Relaxed structures from a DFT study of Zr on Ga's site next to interstitial O in Ga2O3 (C2/m); at a 6-fold site of Ga and a 3-fold site of O

They can include metastable forms, forms that only their symmetry keeps from distorting, and reference structures, such as a clean host or a free molecule. Many lattices were held, and may come from another functional. Learned potentials proposed many of the starting structures, and made any amorphous part.

A supercell with the defect (67 Ga, 103 O and 1 Zr atoms, charge +1), relaxed in r2SCAN:
171
Lattice="-3.3507 -4.5598 -11.2842 -1.3888 -12.1593 5.641 -10.8679 6.0797 -5.6454" pbc="T T T"
Ga -13.512 1.468 -15.342
O -13.022 -4.571 -13.503
O -13.041 -1.572 -13.493
O -13.057 1.368 -13.548
Ga -10.186 -0.012 -12.952
Ga -10.186 -3.041 -12.944
O -9.174 -4.554 -12.664
O -9.182 -1.525 -12.661
Ga -13.375 -6.09 -12.374
Ga -13.405 -3.079 -12.326
Ga -13.42 -0.101 -12.319
O -11.501 -6.079 -11.648
O -5.377 -4.554 -11.629
O -11.514 -3.045 -11.632
O -11.524 -0.007 -11.639
O -13.536 -7.598 -11.019
O -7.442 -6.076 -10.936
O -13.57 -4.569 -10.935
O -7.446 -3.035 -10.923
O -13.578 -1.537 -10.929
Ga -11.647 -10.662 -10.266
Ga -11.655 -7.602 -10.253
Ga -5.564 -6.095 -10.246
Ga -11.678 -4.562 -10.248
Ga -5.575 -3.045 -10.237
Ga -11.679 -1.532 -10.232
Ga -11.649 1.495 -10.208
O -9.753 -7.589 -9.927
O -3.66 -6.112 -9.925
O -9.772 -4.559 -9.905
O -9.773 -1.521 -9.902
O -9.755 1.507 -9.889
Ga -8.777 -9.12 -9.628
Ga -8.765 -6.072 -9.617
Ga -8.779 -3.042 -9.613
Ga -8.76 -0.012 -9.611
O -12.052 -12.157 -9.084
O -11.893 -9.158 -9.099
O -5.933 -7.607 -9.078
O -12.047 -6.079 -9.102
O -5.945 -4.575 -9.098
O -12.062 -3.046 -9.082
O -5.908 -1.503 -9.094
O -12.049 -0.01 -9.077
O -12.047 3.037 -9.084
O -13.742 -8.108 -8.298
O -8.318 -9.115 -7.852
O -8.276 -12.17 -7.844
O -8.281 -6.069 -7.847
O -8.288 -3.04 -7.844
O -8.278 -0.007 -7.839
Ga -5.439 -10.654 -7.307
Ga -11.483 -9.124 -7.303
Ga -5.447 -7.622 -7.309
Ga -11.598 -6.077 -7.323
Ga -5.539 -4.614 -7.323
Ga -11.583 -3.039 -7.312
Ga -5.52 -1.478 -7.313
Ga -11.575 0 -7.302
Ga -11.572 3.044 -7.304
O -4.427 -12.171 -7.044
O -10.552 -10.671 -7.004
O -4.444 -9.135 -7.017
O -10.566 -7.57 -7.015
O -4.461 -6.087 -7.025
O -10.592 -4.563 -7.022
O -4.577 -3.058 -7.036
O -10.579 -1.522 -7.026
O -10.575 1.522 -7.028
O -10.57 4.567 -7.031
Zr -2.545 -3.056 -6.775
Ga -8.663 -13.676 -6.678
Ga -8.649 -10.642 -6.697
Ga -8.654 -7.591 -6.694
Ga -8.687 -4.559 -6.686
Ga -8.679 -1.522 -6.683
Ga -8.671 1.519 -6.687
O -6.757 -13.686 -5.987
O -6.778 -10.632 -6.004
O -12.823 -9.149 -5.965
O -6.775 -7.602 -5.996
O -12.952 -6.096 -6.021
O -6.803 -4.569 -5.979
O -6.799 -1.513 -5.975
O -6.794 1.536 -5.982
O -8.827 -12.166 -5.291
O -8.835 -9.116 -5.299
O -8.837 -6.079 -5.297
O -2.708 -4.589 -5.274
O -8.841 -3.04 -5.303
O -8.844 0.004 -5.293
O -8.842 3.049 -5.292
O -2.707 -1.478 -5.243
Ga -6.956 -12.139 -4.61
Ga -6.946 -9.108 -4.603
Ga -13.053 -7.582 -4.555
Ga -6.955 -6.076 -4.594
Ga -6.952 -3.035 -4.593
Ga -6.961 0.006 -4.589
Ga -6.957 3.04 -4.59
O -5.04 -12.117 -4.351
O -5.038 -9.111 -4.259
O -11.158 -7.603 -4.264
O -5.042 -6.074 -4.274
O -11.166 -4.566 -4.274
O -5.025 -3.034 -4.285
O -11.17 -1.521 -4.276
O -11.173 1.508 -4.268
O -5.048 -15.232 -4.212
Ga -4.1 -13.675 -4.236
O -5.047 0.008 -4.243
Ga -4.027 -10.622 -3.968
Ga -10.153 -9.125 -3.98
Ga -4.047 -7.591 -3.976
Ga -10.161 -6.083 -3.992
Ga -4.051 -4.563 -3.957
Ga -10.172 -3.04 -4.004
Ga -10.172 -0.006 -3.984
Ga -10.168 3.016 -3.981
Ga -4.058 -1.508 -3.937
O -7.315 -10.626 -3.444
O -7.319 -7.592 -3.442
O -7.309 -4.552 -3.442
O -7.309 -1.518 -3.437
O -7.319 1.522 -3.431
O -4.099 -13.387 -2.231
O -3.593 -10.588 -2.18
O -9.679 -9.124 -2.207
O -3.545 -7.564 -2.212
O -9.677 -6.089 -2.224
O -3.54 -4.545 -2.204
O -9.658 -3.046 -2.25
O -3.534 -1.511 -2.19
O -3.543 1.523 -2.182
Ga -6.872 -10.593 -1.666
Ga -6.834 -7.576 -1.673
Ga -6.817 -4.545 -1.676
Ga -6.819 -1.513 -1.668
O -5.842 -9.095 -1.373
O -5.822 -6.066 -1.397
O -11.952 -4.547 -1.356
O -5.815 -3.03 -1.4
O -5.905 -12.12 -1.314
Ga -3.931 -9.049 -1.051
Ga -10.047 -7.605 -1.062
Ga -10.016 -4.562 -1.1
Ga -3.921 -6.055 -1.043
Ga -3.917 -3.033 -1.039
Ga -3.921 0.004 -1.031
Ga -4.005 -11.973 -0.897
O -2.042 -9.12 -0.35
O -8.164 -7.596 -0.361
O -8.147 -4.56 -0.373
O -2.036 -6.075 -0.348
O -2.034 -3.041 -0.35
O -4.089 -7.589 0.346
O -10.202 -6.068 0.328
O -4.091 -4.554 0.347
O -4.112 -10.577 0.415
Ga -2.205 -7.587 1.045
Ga -2.194 -10.612 1.061
Ga -2.21 -4.563 1.051
O -6.436 -9.108 1.387
O -6.392 -6.095 1.352
Ga -5.466 -10.624 1.713
Ga -5.407 -7.607 1.67
O -2.554 -12.135 2.21
O -2.575 -9.106 2.201
O -2.583 -6.08 2.208
Ga -2.087 -12.146 3.987
Ga -2.098 -9.118 3.963

A supercell with the defect (31 Ga, 49 O and 1 Zr atoms, charge +1), relaxed in HSE06:
81
Lattice="-7.5171 -1.5199 5.6388 -6.1283 7.5996 -0.0022 -4.7395 -7.5996 -5.6432" pbc="T T T"
O -8.807 -3.047 -5.373
Ga -6.909 -6.095 -4.612
Ga -6.919 -3.042 -4.598
O -11.159 -1.491 -4.357
O -4.998 -6.095 -4.29
Ga -10.243 -3.05 -4.253
Ga -4.066 -4.562 -3.969
Ga -10.152 -0.004 -3.963
O -7.126 -4.588 -3.454
O -7.278 -7.591 -3.438
O -7.283 -1.522 -3.449
O -9.043 -3.533 -2.648
O -9.724 -6.223 -2.26
O -10.22 -2.762 -2.226
O -3.551 -1.503 -2.192
O -9.721 0.044 -2.185
O -9.711 3.076 -2.213
Ga -6.747 -4.539 -1.661
Ga -13.011 -3.001 -1.68
Ga -6.848 -1.506 -1.67
Ga -12.988 0.036 -1.662
Ga -6.83 1.519 -1.656
O -12.079 -4.577 -1.405
O -5.822 -2.998 -1.369
O -5.841 0.002 -1.373
O -5.841 3.042 -1.362
O -12.029 -1.483 -1.313
O -11.952 1.519 -1.346
Zr -10.056 -4.574 -1.119
Ga -10.042 1.579 -1.06
Ga -10.077 -7.701 -1.033
Ga -3.915 -3.01 -1.042
Ga -3.928 0.005 -1.041
Ga -10.129 -1.335 -0.906
O -14.304 -3.039 -0.36
O -8.209 -1.535 -0.387
O -14.321 0.011 -0.357
O -2.037 0.001 -0.362
O -8.17 1.523 -0.359
O -8.154 4.553 -0.362
O -8.085 -4.577 -0.333
O -10.223 3.057 0.346
O -10.229 -6.101 0.37
O -10.218 -2.996 0.396
O -16.349 -1.543 0.355
O -4.085 -1.511 0.363
O -10.228 0.049 0.412
O -4.082 1.522 0.352
Ga -14.46 -1.53 1.045
Ga -8.355 3.04 1.046
Ga -8.339 6.099 1.039
Ga -8.311 -3.022 1.081
Ga -8.323 0.006 1.061
Ga -14.446 1.491 1.073
O -12.517 -4.541 1.335
O -6.427 -0.033 1.343
O -6.417 -3.045 1.366
O -12.553 -1.514 1.39
O -12.556 1.515 1.395
O -6.439 3.002 1.405
Ga -5.43 1.471 1.596
Ga -11.563 3.033 1.638
Ga -11.565 -3.023 1.697
Ga -5.423 -1.537 1.654
Ga -11.583 0.003 1.693
O -8.698 -4.567 2.186
O -8.671 -1.514 2.209
O -14.817 -0.012 2.214
O -8.692 1.514 2.188
O -8.663 4.577 2.186
O -11.078 -0.007 3.44
O -11.055 3.019 3.391
O -11.079 6.038 3.419
Ga -14.364 3.028 3.948
Ga -8.215 -1.544 3.986
Ga -8.287 1.471 3.958
O -13.348 4.533 4.227
O -7.235 -0.013 4.252
Ga -11.43 4.523 4.549
Ga -11.43 1.513 4.556
O -9.565 1.501 5.279

A supercell with the defect (31 Ga, 49 O and 1 Zr atoms, charge +1), relaxed in PBEsol:
81
Lattice="-7.5171 -1.5199 5.6388 -6.1283 7.5996 -0.0022 -4.7395 -7.5996 -5.6432" pbc="T T T"
O -8.808 -3.045 -5.376
Ga -6.911 -6.097 -4.612
Ga -6.922 -3.038 -4.594
O -11.166 -1.483 -4.366
O -5.004 -6.091 -4.28
Ga -10.244 -3.046 -4.245
Ga -4.054 -4.559 -3.968
Ga -10.149 -0.003 -3.958
O -7.307 -7.591 -3.441
O -7.156 -4.589 -3.445
O -7.313 -1.518 -3.449
O -8.996 -3.562 -2.665
O -9.697 -6.235 -2.263
O -10.225 -2.753 -2.242
O -3.519 -1.503 -2.193
O -9.691 0.041 -2.182
O -9.678 3.076 -2.211
Ga -13.021 -3.005 -1.683
Ga -6.852 -1.504 -1.672
Ga -12.993 0.033 -1.668
Ga -6.834 1.521 -1.66
Ga -6.748 -4.539 -1.65
O -12.08 -4.579 -1.405
O -5.817 -2.995 -1.374
O -5.836 0.004 -1.38
O -5.839 3.044 -1.358
O -12.025 -1.489 -1.32
O -11.949 1.515 -1.347
Zr -10.054 -4.572 -1.146
Ga -10.039 1.576 -1.061
Ga -10.078 -7.697 -1.03
Ga -3.911 -3.01 -1.044
Ga -3.926 0.005 -1.046
Ga -10.125 -1.342 -0.906
O -8.206 -1.538 -0.377
O -2.036 0.003 -0.355
O -8.15 4.554 -0.351
O -8.086 -4.578 -0.32
O -14.301 -3.039 -0.346
O -14.316 0.01 -0.347
O -8.164 1.523 -0.348
O -16.353 -1.546 0.347
O -4.083 1.526 0.341
O -10.227 3.058 0.337
O -10.232 -6.102 0.354
O -10.221 -2.999 0.38
O -4.089 -1.509 0.352
O -10.231 0.057 0.403
Ga -14.46 -1.526 1.046
Ga -8.355 3.039 1.047
Ga -8.342 6.098 1.038
Ga -8.316 -3.026 1.079
Ga -8.326 0.005 1.062
Ga -14.452 1.495 1.071
O -12.523 -4.542 1.343
O -6.431 -0.036 1.346
O -6.42 -3.046 1.37
O -12.554 -1.514 1.392
O -12.562 1.517 1.407
O -6.445 3 1.424
Ga -5.427 1.469 1.595
Ga -11.557 3.033 1.645
Ga -11.557 -3.024 1.697
Ga -5.418 -1.538 1.661
Ga -11.579 0.005 1.697
O -8.733 -4.566 2.185
O -8.702 -1.514 2.206
O -14.848 -0.009 2.211
O -8.721 1.514 2.188
O -8.693 4.577 2.184
O -11.044 -0.005 3.442
O -11.022 3.02 3.396
O -11.046 6.039 3.424
Ga -14.369 3.029 3.945
Ga -8.22 -1.545 3.98
Ga -8.295 1.47 3.958
O -7.234 -0.013 4.246
O -13.343 4.533 4.217
Ga -11.429 1.515 4.557
Ga -11.43 4.526 4.551
O -9.562 1.503 5.297

A supercell with the defect (31 Ga, 49 O and 1 Zr atoms, charge +1), relaxed in RPBE:
81
Lattice="-7.5171 -1.5199 5.6388 -6.1283 7.5996 -0.0022 -4.7395 -7.5996 -5.6432" pbc="T T T"
O -8.816 -3.047 -5.378
Ga -6.912 -6.102 -4.609
Ga -6.929 -3.038 -4.58
O -11.179 -1.472 -4.369
O -5.002 -6.096 -4.273
Ga -10.262 -3.044 -4.26
Ga -4.05 -4.559 -3.967
Ga -10.135 -0.006 -3.951
O -7.355 -7.59 -3.438
O -7.16 -4.599 -3.435
O -7.36 -1.513 -3.441
O -8.967 -3.562 -2.669
O -9.647 -6.236 -2.27
O -10.219 -2.745 -2.268
O -3.466 -1.503 -2.199
O -9.64 0.036 -2.184
O -9.63 3.074 -2.218
Ga -13.026 -3.005 -1.682
Ga -6.859 -1.5 -1.673
Ga -13.006 0.037 -1.672
Ga -6.839 1.523 -1.665
Ga -6.743 -4.54 -1.64
O -12.075 -4.581 -1.403
O -5.806 -2.989 -1.384
O -5.828 0.007 -1.391
O -5.833 3.046 -1.362
O -12.027 -1.484 -1.324
O -11.939 1.509 -1.349
Zr -10.049 -4.57 -1.167
Ga -3.9 -3.01 -1.052
Ga -3.916 0.007 -1.055
Ga -10.026 1.574 -1.068
Ga -10.072 -7.695 -1.035
Ga -10.125 -1.345 -0.911
O -8.2 -1.541 -0.368
O -8.084 -4.579 -0.312
O -14.29 -3.041 -0.33
O -14.308 0.011 -0.332
O -2.027 0.004 -0.349
O -8.152 1.522 -0.335
O -8.136 4.552 -0.337
O -10.245 -6.102 0.335
O -16.362 -1.552 0.334
O -4.098 -1.508 0.34
O -4.088 1.531 0.33
O -10.237 3.061 0.326
O -10.233 -3.001 0.359
O -10.241 0.065 0.395
Ga -8.355 6.098 1.046
Ga -8.326 -3.027 1.081
Ga -14.467 -1.525 1.053
Ga -8.335 0.003 1.069
Ga -14.468 1.496 1.076
Ga -8.366 3.036 1.056
O -12.527 -4.538 1.358
O -6.427 -3.047 1.38
O -12.561 -1.513 1.41
O -6.438 -0.041 1.358
O -12.576 1.521 1.43
O -6.455 2.993 1.452
Ga -5.42 1.464 1.595
Ga -11.546 -3.023 1.699
Ga -5.41 -1.541 1.666
Ga -11.576 0.009 1.7
Ga -11.551 3.033 1.652
O -8.788 -4.565 2.187
O -8.751 -1.517 2.209
O -14.901 -0.009 2.218
O -8.769 1.513 2.194
O -8.735 4.576 2.19
O -10.997 -0.003 3.435
O -10.973 3.022 3.393
O -10.994 6.041 3.419
Ga -14.378 3.029 3.936
Ga -8.225 -1.548 3.975
Ga -8.303 1.468 3.956
O -7.226 -0.014 4.226
O -13.333 4.531 4.195
Ga -11.419 4.528 4.547
Ga -11.419 1.515 4.552
O -9.552 1.505 5.311

A supercell with the defect (31 Ga, 49 O and 1 Zr atoms, charge +1), relaxed in r2SCAN:
81
Lattice="-7.5171 -1.5199 5.6388 -6.1283 7.5996 -0.0022 -4.7395 -7.5996 -5.6432" pbc="T T T"
O -8.809 -3.045 -5.371
Ga -6.91 -6.096 -4.615
Ga -6.923 -3.039 -4.596
O -11.167 -1.483 -4.364
O -5.003 -6.092 -4.286
Ga -10.243 -3.044 -4.24
Ga -4.059 -4.56 -3.968
Ga -10.149 -0.002 -3.961
O -7.295 -7.591 -3.441
O -7.137 -4.59 -3.449
O -7.3 -1.519 -3.447
O -9.002 -3.553 -2.662
O -9.706 -6.237 -2.265
O -10.222 -2.751 -2.244
O -3.531 -1.504 -2.192
O -9.704 0.044 -2.184
O -9.692 3.076 -2.211
Ga -6.747 -4.539 -1.653
Ga -13.021 -3.002 -1.681
Ga -6.849 -1.503 -1.669
Ga -12.994 0.035 -1.666
Ga -6.834 1.52 -1.659
O -12.084 -4.579 -1.407
O -5.815 -2.996 -1.372
O -5.834 0.005 -1.377
O -5.838 3.043 -1.359
O -12.026 -1.486 -1.317
O -11.947 1.516 -1.346
Zr -10.057 -4.576 -1.14
Ga -10.04 1.578 -1.057
Ga -10.077 -7.702 -1.028
Ga -3.91 -3.011 -1.039
Ga -3.923 0.005 -1.045
Ga -10.126 -1.34 -0.909
O -8.207 -1.535 -0.382
O -2.036 0.003 -0.359
O -8.165 1.524 -0.352
O -8.151 4.554 -0.354
O -8.084 -4.579 -0.323
O -14.303 -3.039 -0.349
O -14.318 0.008 -0.349
O -16.352 -1.546 0.35
O -4.082 1.525 0.344
O -10.225 3.058 0.342
O -10.232 -6.107 0.361
O -10.221 -2.993 0.385
O -4.087 -1.509 0.356
O -10.23 0.055 0.405
Ga -14.462 -1.528 1.045
Ga -8.353 3.04 1.047
Ga -8.342 6.099 1.037
Ga -8.316 -3.024 1.076
Ga -8.327 0.006 1.059
Ga -14.451 1.493 1.071
O -12.522 -4.541 1.339
O -6.433 -0.037 1.344
O -6.422 -3.046 1.369
O -12.557 -1.514 1.393
O -12.562 1.516 1.403
O -6.442 3.002 1.419
Ga -5.428 1.467 1.592
Ga -11.558 3.033 1.644
Ga -11.559 -3.023 1.697
Ga -5.419 -1.538 1.658
Ga -11.579 0.004 1.694
O -8.72 -4.566 2.185
O -8.689 -1.513 2.206
O -14.836 -0.011 2.212
O -8.709 1.514 2.187
O -8.679 4.577 2.184
O -11.058 -0.005 3.44
O -11.037 3.019 3.397
O -11.061 6.036 3.423
Ga -14.37 3.029 3.947
Ga -8.218 -1.545 3.981
Ga -8.297 1.467 3.958
O -7.233 -0.013 4.248
O -13.343 4.532 4.221
Ga -11.431 1.513 4.562
Ga -11.431 4.523 4.555
O -9.565 1.503 5.291
